Relaxed surfaces of Zr4S8Cu (P3m1)

Miller indices refer to the conventional cell with roughly a = 7.4 Å, c = 6.1 Å. A slab's termination, or an adsorbate's site, needn't be the most stable one. Unless it was free, the lattice is the bulk crystal's, which may come from another functional.

A (0001) slab with N added as an adsorbate (2 Cu, 1 N, 16 S and 8 Zr atoms), relaxed in r2SCAN with the first 14 atoms held:
27
Lattice="7.331 0 0 -3.6655 6.3488 0 0 0 24.8148" pbc="T T F"
Cu 3.666 2.116 6.629
S 1.78 1.027 7.001
S 5.552 1.027 7.001
S 0 4.233 7.036
S 3.666 4.294 7.001
Zr -1.805 3.19 8.528
Zr 1.805 3.19 8.528
Zr 0 6.317 8.528
Zr 0 0 8.599
S 0 2.121 10.005
S 3.666 2.116 10.012
S -1.828 5.288 10.005
S 1.828 5.288 10.005
Cu 3.666 2.116 12.303
S 1.907 1.021 13.167
S 3.735 4.187 13.167
S 5.42 1.103 13.344
S 0.011 4.226 13.354
Zr -3.655 6.343 14.565
Zr 1.875 3.15 14.659
Zr -1.771 3.299 14.986
Zr -0.077 6.233 14.986
N -2.042 5.412 15.519
S 0.145 1.973 16.126
S 2.029 5.237 16.126
S 3.663 2.118 16.228
S -1.172 4.909 16.892

A (0001) slab with N added as an adsorbate (2 Cu, 1 N, 16 S and 8 Zr atoms), relaxed in r2SCAN with the first 14 atoms held:
27
Lattice="7.331 0 0 -3.6655 6.3488 0 0 0 24.8148" pbc="T T F"
Cu 3.666 2.116 6.629
S 1.78 1.027 7.001
S 5.552 1.027 7.001
S 0 4.233 7.036
S 3.666 4.294 7.001
Zr -1.805 3.19 8.528
Zr 1.805 3.19 8.528
Zr 0 6.317 8.528
Zr 0 0 8.599
S 0 2.121 10.005
S 3.666 2.116 10.012
S -1.828 5.288 10.005
S 1.828 5.288 10.005
Cu 3.666 2.116 12.303
S 1.81 0.986 13.052
S 3.717 4.288 13.052
S 5.481 1.068 13.225
S -0.19 4.342 13.297
Zr 1.768 3.212 14.384
Zr 7.325 0.003 14.64
Zr 3.651 0.144 14.885
Zr 5.367 3.115 14.885
N 3.399 2.27 15.379
S 0.138 2.099 16.019
S 1.917 5.18 16.019
S -1.901 5.33 16.174
S 4.236 1.787 16.785

A (0001) slab (2 Cu, 16 S and 8 Zr atoms), relaxed in r2SCAN with the first 14 atoms held:
26
Lattice="7.331 0 0 -3.6655 6.3488 0 0 0 24.8148" pbc="T T F"
Cu 3.666 2.116 6.629
S 1.78 1.027 7.001
S 5.552 1.027 7.001
S 0 4.233 7.036
S 3.666 4.294 7.001
Zr -1.805 3.19 8.528
Zr 1.805 3.19 8.528
Zr 0 6.317 8.528
Zr 0 0 8.599
S 0 2.121 10.005
S 3.666 2.116 10.012
S -1.828 5.288 10.005
S 1.828 5.288 10.005
Cu 3.666 2.116 12.303
S 1.807 1.039 13.106
S 5.53 1.04 13.106
S 0.004 4.23 13.141
S 3.67 4.264 13.106
Zr -1.821 3.177 14.607
Zr 1.83 3.176 14.607
Zr 0.004 6.338 14.607
Zr -3.661 6.346 14.672
S 3.669 2.114 16.042
S 0.004 2.115 16.07
S -1.828 5.288 16.07
S 1.836 5.288 16.07

A (0001) slab (2 Cu, 16 S and 8 Zr atoms), relaxed in HSE06+D4 with the first 14 atoms held:
26
Lattice="7.331 0 0 -3.6655 6.3488 0 0 0 24.8148" pbc="T T F"
Cu 3.666 2.116 6.629
S 1.78 1.027 7.001
S 5.552 1.027 7.001
S 0 4.233 7.036
S 3.666 4.294 7.001
Zr -1.805 3.19 8.528
Zr 1.805 3.19 8.528
Zr 0 6.317 8.528
Zr 0 0 8.599
S 0 2.121 10.005
S 3.666 2.116 10.012
S -1.828 5.288 10.005
S 1.828 5.288 10.005
Cu 3.666 2.116 12.303
S 1.789 1.033 13.067
S 5.542 1.033 13.067
S 0 4.233 13.084
S 3.666 4.283 13.067
Zr -1.824 3.179 14.537
Zr 1.824 3.179 14.537
Zr 0 6.339 14.537
Zr 0 0 14.617
S 0 2.124 15.991
S 3.666 2.116 15.955
S -1.826 5.287 15.991
S 1.826 5.287 15.991

A (0001) slab with N added as an adsorbate (2 Cu, 1 N, 16 S and 8 Zr atoms), relaxed in HSE06+D4 with the first 14 atoms held:
27
Lattice="7.331 0 0 -3.6655 6.3488 0 0 0 24.8148" pbc="T T F"
Cu 3.666 2.116 6.629
S 1.78 1.027 7.001
S 5.552 1.027 7.001
S 0 4.233 7.036
S 3.666 4.294 7.001
Zr -1.805 3.19 8.528
Zr 1.805 3.19 8.528
Zr 0 6.317 8.528
Zr 0 0 8.599
S 0 2.121 10.005
S 3.666 2.116 10.012
S -1.828 5.288 10.005
S 1.828 5.288 10.005
Cu 3.666 2.116 12.303
S 1.882 1.027 13.14
S 3.717 4.205 13.14
S 5.423 1.102 13.327
S -0.002 4.234 13.311
Zr -3.66 6.346 14.536
Zr 1.861 3.158 14.613
Zr -1.785 3.314 14.931
Zr -0.097 6.238 14.931
N -2.047 5.414 15.465
S 0.132 1.988 16.064
S 2.01 5.24 16.064
S 3.649 2.126 16.158
S -1.164 4.905 16.817
